Relaxed structures from a DFT study of the Si vacancy at the 30° Shockley partial in Si (Fd-3m)

They can include metastable forms and reference structures, such as a clean host or a free molecule. Learned potentials proposed many of the starting structures, and made any amorphous part.

The defect in the perfect supercell (Si575), relaxed in r2SCAN:
575
Lattice="20.0042 -18.8602 0 20.0042 18.8602 0 0 0 15.3993" pbc="T T T"
Si 20.013 -16.49 0.007
Si 22.235 -15.707 0.001
Si 15.562 -13.356 0.007
Si 17.785 -12.57 0.002
Si 11.112 -10.218 0.007
Si 13.335 -9.431 0.003
Si 13.336 -7.073 0.001
Si 8.886 -6.289 0.004
Si 8.89 -3.931 0.003
Si 4.445 -3.144 0.007
Si 11.113 -3.144 -0.001
Si 4.447 -0.784 0.004
Si 31.142 -0.793 0.025
Si 37.803 -0.764 0.024
Si 0.013 0.015 0.013
Si 6.67 0.004 -0.001
Si 26.683 -0.009 0.002
Si 33.351 0.009 0.033
Si 26.676 2.349 0.006
Si 33.346 2.364 0.02
Si 22.226 3.145 0.001
Si 28.901 3.13 0.012
Si 35.568 3.147 0.014
Si 22.222 5.503 0.003
Si 28.896 5.491 0.009
Si 24.446 6.285 0.006
Si 31.117 6.283 0.01
Si 24.442 8.643 0.007
Si 19.988 9.436 0.004
Si 26.667 9.426 0.008
Si 19.977 11.794 0.006
Si 26.665 11.784 0.007
Si 15.544 12.634 0.028
Si 22.208 12.574 0.007
Si 22.224 14.932 0.012
Si 17.824 15.748 0.036
Si 35.622 -3.883 0.054
Si 31.164 -3.155 0.057
Si 14.396 8.768 1.836
Si 18.899 -15.708 1.933
Si 18.899 -13.352 1.927
Si 25.568 -13.353 1.913
Si 14.448 -12.572 1.932
Si 21.123 -12.566 1.92
Si 14.449 -10.215 1.928
Si 21.126 -10.208 1.914
Si 27.798 -10.205 1.897
Si 16.672 -9.428 1.923
Si 23.353 -9.424 1.904
Si 30.019 -9.41 1.885
Si 9.997 -7.075 1.931
Si 16.675 -7.07 1.92
Si 23.393 -7.068 1.885
Si 30.044 -7.052 1.862
Si 12.222 -6.288 1.926
Si 18.9 -6.282 1.914
Si 25.641 -6.29 1.856
Si 32.248 -6.227 1.928
Si 5.555 -3.931 1.933
Si 12.226 -3.93 1.924
Si 18.899 -3.924 1.917
Si 25.587 -3.935 1.91
Si 27.814 -3.165 1.907
Si 7.779 -3.144 1.928
Si 14.449 -3.142 1.921
Si 21.124 -3.141 1.916
Si 1.118 -0.78 1.938
Si 7.781 -0.784 1.924
Si 14.449 -0.783 1.918
Si 21.119 -0.782 1.92
Si 27.799 -0.803 1.921
Si 3.339 0.005 1.931
Si 10.003 0.005 1.919
Si 16.669 0.01 1.918
Si 23.344 -0.001 1.922
Si 30.018 -0.011 1.947
Si 36.684 0.013 1.948
Si 30.012 2.349 1.94
Si 3.339 2.363 1.925
Si 10.004 2.366 1.913
Si 16.665 2.371 1.914
Si 23.339 2.357 1.926
Si 36.681 2.368 1.94
Si 5.561 3.149 1.919
Si 25.564 3.139 1.93
Si 32.231 3.144 1.944
Si 12.226 3.159 1.909
Si 18.889 3.152 1.921
Si 12.223 5.523 1.897
Si 18.884 5.511 1.921
Si 25.559 5.498 1.932
Si 32.229 5.502 1.937
Si 7.786 6.297 1.907
Si 21.109 6.291 1.927
Si 27.783 6.28 1.935
Si 14.42 6.373 1.876
Si 21.103 8.649 1.928
Si 27.78 8.639 1.933
Si 23.329 9.43 1.932
Si 30.003 9.427 1.932
Si 16.647 9.459 1.915
Si 16.652 11.811 1.947
Si 23.324 11.787 1.933
Si 18.881 12.587 1.937
Si 25.551 12.57 1.932
Si 21.128 15.723 1.945
Si 32.231 -3.884 2.014
Si 34.464 -3.123 1.966
Si 34.462 -0.77 1.959
Si 18.91 14.942 1.957
Si 22.231 -13.355 3.845
Si 24.453 -12.57 3.838
Si 17.787 -10.211 3.846
Si 24.456 -10.212 3.832
Si 20.011 -9.425 3.839
Si 26.679 -9.426 3.821
Si 20.025 -7.067 3.83
Si 26.689 -7.069 3.815
Si 15.563 -6.286 3.845
Si 22.257 -6.285 3.815
Si 28.909 -6.282 3.791
Si 15.564 -3.928 3.845
Si 22.24 -3.928 3.838
Si 11.113 -3.143 3.848
Si 17.787 -3.137 3.844
Si 24.465 -3.149 3.837
Si 11.114 -0.784 3.843
Si 17.783 -0.778 3.843
Si 24.458 -0.79 3.845
Si 6.669 0.001 3.849
Si 13.336 0.006 3.84
Si 20.008 0.005 3.846
Si 26.683 -0.011 3.847
Si 6.67 2.359 3.844
Si 13.334 2.367 3.833
Si 20.002 2.365 3.847
Si 8.892 3.147 3.839
Si 15.547 3.178 3.826
Si 8.892 5.505 3.832
Si 15.537 5.549 3.81
Si 11.113 6.296 3.825
Si 17.769 6.303 3.842
Si 11.112 8.654 3.814
Si 17.76 8.66 3.843
Si 13.328 9.457 3.82
Si 20.008 -16.498 3.857
Si 22.23 -15.713 3.85
Si 15.562 -13.354 3.858
Si 17.785 -12.568 3.852
Si 11.112 -10.217 3.857
Si 13.336 -9.43 3.853
Si 13.338 -7.072 3.85
Si 8.882 -6.29 3.856
Si 8.889 -3.931 3.853
Si 28.904 -3.927 3.852
Si 35.569 -3.915 3.887
Si 4.448 -3.144 3.861
Si 31.116 -3.118 3.922
Si 4.447 -0.786 3.856
Si 31.12 -0.77 3.889
Si 37.791 -0.778 3.871
Si 0.005 0.005 3.863
Si 33.345 0.009 3.88
Si 26.677 2.349 3.853
Si 33.344 2.364 3.87
Si 22.227 3.145 3.852
Si 28.899 3.135 3.866
Si 35.566 3.15 3.864
Si 22.221 5.504 3.854
Si 28.895 5.494 3.861
Si 24.446 6.284 3.857
Si 31.117 6.285 3.862
Si 24.441 8.643 3.859
Si 19.988 9.437 3.851
Si 26.667 9.422 3.861
Si 13.343 11.809 3.85
Si 19.989 11.793 3.864
Si 26.66 11.782 3.861
Si 15.559 12.59 3.88
Si 22.215 12.574 3.862
Si 22.231 14.932 3.868
Si 17.788 15.726 3.877
Si 27.781 -10.217 5.747
Si 30.005 -7.075 5.721
Si 25.56 -6.286 5.739
Si 14.438 8.652 5.745
Si 9.998 9.429 5.739
Si 18.894 -15.715 5.782
Si 18.894 -13.357 5.777
Si 25.56 -13.36 5.763
Si 14.449 -12.572 5.783
Si 21.116 -12.571 5.77
Si 14.45 -10.214 5.778
Si 21.117 -10.213 5.765
Si 16.674 -9.427 5.772
Si 23.34 -9.429 5.756
Si 9.999 -7.075 5.779
Si 16.682 -7.069 5.768
Si 23.341 -7.071 5.752
Si 12.224 -6.288 5.775
Si 18.909 -6.282 5.761
Si 32.22 -6.28 5.776
Si 5.554 -3.933 5.785
Si 12.226 -3.929 5.772
Si 18.902 -3.924 5.768
Si 25.566 -3.93 5.769
Si 32.231 -3.926 5.831
Si 7.777 -3.147 5.779
Si 14.45 -3.142 5.768
Si 21.128 -3.142 5.767
Si 27.787 -3.144 5.775
Si 34.452 -3.139 5.811
Si 1.111 -0.786 5.788
Si 7.778 -0.789 5.774
Si 14.449 -0.783 5.764
Si 21.122 -0.784 5.77
Si 27.788 -0.788 5.781
Si 34.453 -0.783 5.804
Si 3.333 -0.001 5.781
Si 10.001 -0.002 5.769
Si 16.667 0.017 5.762
Si 23.348 -0.004 5.774
Si 30.008 0.003 5.812
Si 36.675 0.003 5.795
Si 3.334 2.357 5.775
Si 10.001 2.356 5.763
Si 16.661 2.381 5.756
Si 23.341 2.355 5.777
Si 30.008 2.356 5.799
Si 36.675 2.36 5.789
Si 5.556 3.142 5.769
Si 12.223 3.144 5.759
Si 25.567 3.134 5.782
Si 32.231 3.144 5.796
Si 18.887 3.155 5.77
Si 12.22 5.502 5.75
Si 18.879 5.514 5.772
Si 25.56 5.493 5.782
Si 32.23 5.501 5.788
Si 7.778 6.285 5.756
Si 14.439 6.297 5.756
Si 21.105 6.292 5.777
Si 27.786 6.272 5.791
Si 27.782 8.634 5.787
Si 21.097 8.651 5.781
Si 16.658 9.438 5.776
Si 23.324 9.429 5.784
Si 30.003 9.426 5.783
Si 16.659 11.793 5.807
Si 23.312 11.786 5.795
Si 18.88 12.576 5.796
Si 25.543 12.569 5.788
Si 18.889 14.933 5.801
Si 21.113 15.717 5.792
Si 28.871 -6.292 7.629
Si 20.001 -16.505 7.707
Si 22.224 -15.72 7.7
Si 15.559 -13.361 7.708
Si 22.224 -13.362 7.695
Si 17.782 -12.573 7.702
Si 24.445 -12.577 7.687
Si 11.113 -10.219 7.708
Si 17.783 -10.215 7.698
Si 24.445 -10.22 7.681
Si 13.336 -9.431 7.704
Si 20.006 -9.427 7.691
Si 26.666 -9.436 7.671
Si 13.34 -7.072 7.699
Si 20.012 -7.069 7.691
Si 26.659 -7.079 7.662
Si 8.885 -6.29 7.704
Si 15.566 -6.285 7.694
Si 22.237 -6.285 7.685
Si 8.89 -3.933 7.702
Si 15.563 -3.926 7.694
Si 22.238 -3.928 7.696
Si 28.897 -3.937 7.699
Si 35.553 -3.932 7.737
Si 4.438 -3.149 7.71
Si 11.114 -3.146 7.697
Si 17.785 -3.135 7.691
Si 24.465 -3.147 7.702
Si 4.441 -0.791 7.705
Si 11.114 -0.789 7.693
Si 17.78 -0.773 7.69
Si 24.459 -0.79 7.704
Si 31.121 -0.801 7.735
Si 37.781 -0.789 7.72
Si 6.664 -0.006 7.699
Si 13.337 -0.003 7.689
Si 20.007 0.005 7.694
Si 26.685 -0.01 7.713
Si 33.34 -0.006 7.73
Si 26.678 2.348 7.712
Si 6.664 2.352 7.694
Si 13.336 2.353 7.682
Si 20 2.364 7.696
Si 33.341 2.352 7.72
Si 8.887 3.136 7.688
Si 22.226 3.144 7.7
Si 28.906 3.117 7.736
Si 35.563 3.141 7.714
Si 15.553 3.153 7.69
Si 8.885 5.493 7.68
Si 15.547 5.512 7.688
Si 22.219 5.503 7.702
Si 28.899 5.482 7.722
Si 11.107 6.278 7.675
Si 17.768 6.298 7.702
Si 24.445 6.282 7.706
Si 31.118 6.282 7.714
Si 11.101 8.633 7.664
Si 24.44 8.641 7.707
Si 17.759 8.657 7.71
Si 13.32 9.424 7.671
Si 19.984 9.434 7.711
Si 26.666 9.424 7.708
Si 13.318 11.774 7.702
Si 19.95 11.79 7.742
Si 26.664 11.783 7.708
Si 15.531 12.571 7.732
Si 22.189 12.57 7.726
Si 22.216 14.927 7.718
Si 17.772 15.713 7.726
Si 20 18.857 7.712
Si 31.119 -3.157 7.76
Si 29.965 -7.09 9.537
Si 18.89 -15.72 9.632
Si 18.892 -13.362 9.627
Si 25.553 -13.368 9.611
Si 14.447 -12.577 9.633
Si 21.114 -12.575 9.621
Si 14.448 -10.218 9.628
Si 21.115 -10.216 9.616
Si 27.773 -10.231 9.592
Si 16.671 -9.429 9.623
Si 23.338 -9.431 9.608
Si 10 -7.074 9.629
Si 16.675 -7.071 9.621
Si 23.349 -7.073 9.611
Si 12.225 -6.287 9.624
Si 18.899 -6.282 9.617
Si 25.576 -6.292 9.604
Si 32.179 -6.324 9.625
Si 5.553 -3.934 9.632
Si 12.227 -3.929 9.623
Si 18.897 -3.923 9.618
Si 25.583 -3.936 9.629
Si 27.815 -3.162 9.643
Si 7.777 -3.148 9.627
Si 14.45 -3.142 9.62
Si 21.122 -3.141 9.62
Si 1.102 -0.794 9.637
Si 7.777 -0.791 9.623
Si 14.448 -0.784 9.617
Si 21.118 -0.783 9.621
Si 27.8 -0.806 9.639
Si 3.326 -0.008 9.63
Si 10 -0.006 9.618
Si 16.669 0.01 9.619
Si 23.343 -0.001 9.626
Si 36.667 -0.008 9.645
Si 9.999 2.35 9.612
Si 3.328 2.35 9.625
Si 16.664 2.37 9.619
Si 23.338 2.357 9.627
Si 36.672 2.351 9.639
Si 5.551 3.135 9.618
Si 12.223 3.129 9.606
Si 25.563 3.138 9.633
Si 32.231 3.131 9.647
Si 18.889 3.15 9.622
Si 12.22 5.481 9.594
Si 18.883 5.509 9.626
Si 25.558 5.496 9.632
Si 32.229 5.492 9.639
Si 7.771 6.274 9.604
Si 14.431 6.293 9.614
Si 21.107 6.289 9.628
Si 27.783 6.28 9.638
Si 21.101 8.647 9.633
Si 27.78 8.639 9.633
Si 14.418 8.652 9.605
Si 9.987 9.412 9.585
Si 16.634 9.441 9.637
Si 23.327 9.428 9.633
Si 30.004 9.428 9.632
Si 23.323 11.785 9.638
Si 25.55 12.569 9.633
Si 21.099 15.708 9.643
Si 32.222 -3.971 9.689
Si 34.437 -3.161 9.666
Si 34.447 -0.802 9.654
Si 30.038 -0.071 9.694
Si 30.022 2.308 9.666
Si 16.536 11.794 9.716
Si 18.802 12.569 9.676
Si 18.87 14.924 9.655
Si 22.224 -13.364 11.545
Si 24.447 -12.58 11.538
Si 17.783 -10.216 11.548
Si 24.445 -10.223 11.531
Si 20.006 -9.428 11.542
Si 26.667 -9.443 11.518
Si 20.014 -7.069 11.542
Si 26.687 -7.092 11.525
Si 15.562 -6.285 11.546
Si 22.241 -6.286 11.539
Si 28.922 -6.325 11.494
Si 15.562 -3.927 11.545
Si 22.237 -3.928 11.544
Si 11.114 -3.144 11.548
Si 17.784 -3.138 11.544
Si 24.463 -3.148 11.548
Si 11.113 -0.786 11.545
Si 17.781 -0.779 11.544
Si 6.663 -0.009 11.548
Si 13.336 0.002 11.543
Si 20.005 0.004 11.546
Si 6.661 2.347 11.543
Si 13.334 2.36 11.539
Si 20.001 2.363 11.548
Si 8.882 3.126 11.537
Si 15.551 3.161 11.545
Si 8.876 5.478 11.528
Si 15.543 5.524 11.546
Si 11.099 6.236 11.515
Si 17.769 6.299 11.55
Si 11.089 8.573 11.497
Si 13.274 9.423 11.524
Si 19.999 -16.511 11.557
Si 22.222 -15.723 11.55
Si 15.557 -13.366 11.558
Si 17.78 -12.575 11.552
Si 11.112 -10.219 11.556
Si 13.335 -9.431 11.553
Si 13.337 -7.073 11.55
Si 8.886 -6.289 11.554
Si 28.939 -3.972 11.567
Si 35.519 -3.956 11.604
Si 8.89 -3.931 11.552
Si 4.44 -3.149 11.557
Si 31.159 -0.916 11.635
Si 4.441 -0.792 11.554
Si 24.457 -0.79 11.55
Si 37.771 -0.803 11.57
Si 26.683 -0.011 11.558
Si 33.341 -0.027 11.585
Si 26.676 2.348 11.558
Si 33.338 2.338 11.571
Si 22.225 3.145 11.552
Si 28.901 3.129 11.568
Si 35.56 3.133 11.564
Si 22.221 5.503 11.553
Si 28.897 5.49 11.561
Si 24.446 6.284 11.556
Si 31.117 6.283 11.56
Si 24.442 8.642 11.557
Si 17.758 8.657 11.557
Si 19.985 9.434 11.557
Si 26.667 9.426 11.558
Si 19.974 11.792 11.567
Si 26.666 11.784 11.557
Si 22.205 12.571 11.56
Si 22.221 14.928 11.562
Si 17.75 15.695 11.579
Si 19.992 18.849 11.562
Si 31.21 -3.339 11.727
Si 12.956 11.749 11.701
Si 15.307 12.552 11.664
Si 30.333 -7.107 13.21
Si 27.79 -10.21 13.436
Si 10.018 9.425 13.401
Si 18.893 -15.718 13.482
Si 18.894 -13.359 13.476
Si 25.567 -13.356 13.462
Si 14.448 -12.575 13.482
Si 21.117 -12.572 13.47
Si 14.448 -10.216 13.477
Si 21.12 -10.213 13.466
Si 16.671 -9.429 13.473
Si 23.345 -9.429 13.46
Si 9.999 -7.075 13.479
Si 16.675 -7.071 13.471
Si 23.362 -7.072 13.461
Si 12.223 -6.287 13.475
Si 18.9 -6.283 13.467
Si 25.595 -6.292 13.451
Si 5.554 -3.932 13.481
Si 12.226 -3.929 13.473
Si 18.898 -3.925 13.469
Si 25.584 -3.935 13.468
Si 27.813 -3.163 13.475
Si 34.462 -3.157 13.549
Si 7.778 -3.146 13.477
Si 14.449 -3.142 13.47
Si 21.123 -3.141 13.468
Si 1.11 -0.785 13.485
Si 7.779 -0.788 13.474
Si 14.448 -0.783 13.468
Si 21.119 -0.783 13.471
Si 27.798 -0.804 13.48
Si 34.449 -0.793 13.514
Si 3.334 0 13.479
Si 10.002 -0.001 13.47
Si 16.668 0.01 13.469
Si 23.343 -0.001 13.474
Si 30.024 -0.028 13.499
Si 36.674 -0.008 13.498
Si 30.015 2.337 13.489
Si 3.336 2.359 13.475
Si 10.001 2.358 13.465
Si 16.664 2.37 13.468
Si 23.339 2.357 13.476
Si 36.674 2.353 13.489
Si 5.559 3.145 13.469
Si 12.223 3.145 13.464
Si 25.563 3.138 13.48
Si 32.232 3.138 13.491
Si 18.888 3.151 13.472
Si 12.219 5.503 13.456
Si 18.883 5.51 13.473
Si 25.559 5.497 13.481
Si 32.23 5.497 13.485
Si 7.787 6.29 13.452
Si 14.426 6.325 13.469
Si 21.108 6.291 13.477
Si 27.784 6.28 13.484
Si 21.103 8.648 13.479
Si 27.781 8.639 13.482
Si 14.405 8.696 13.457
Si 23.328 9.43 13.481
Si 30.004 9.427 13.481
Si 16.639 9.452 13.476
Si 16.607 11.81 13.494
Si 23.324 11.787 13.483
Si 18.849 12.58 13.483
Si 25.551 12.57 13.482
Si 18.888 14.935 13.495
Si 21.113 15.717 13.487
Si 32.369 -4.224 13.738
Si 29.113 -6.308 15.223
Si 13.244 12.16 15.248
Si 26.811 -7.066 15.314
Si 11.123 8.694 15.346
Si 13.272 9.674 15.287
Si 22.237 -13.349 15.394
Si 24.461 -12.563 15.387
Si 17.785 -10.213 15.397
Si 24.469 -10.204 15.38
Si 20.009 -9.426 15.391
Si 26.7 -9.42 15.365
Si 20.017 -7.069 15.39
Si 15.56 -6.285 15.396
Si 22.244 -6.285 15.382
Si 28.951 -3.955 15.383
Si 15.562 -3.927 15.395
Si 22.239 -3.927 15.391
Si 17.784 -3.138 15.393
Si 24.465 -3.148 15.391
Si 11.114 -0.786 15.395
Si 17.782 -0.779 15.393
Si 24.458 -0.789 15.397
Si 13.336 0.003 15.393
Si 20.006 0.005 15.395
Si 6.673 2.364 15.394
Si 13.335 2.361 15.388
Si 20.002 2.363 15.396
Si 8.897 3.157 15.388
Si 15.551 3.163 15.391
Si 8.902 5.52 15.381
Si 15.543 5.526 15.385
Si 11.123 6.323 15.372
Si 17.769 6.302 15.396
Si 17.761 8.66 15.395
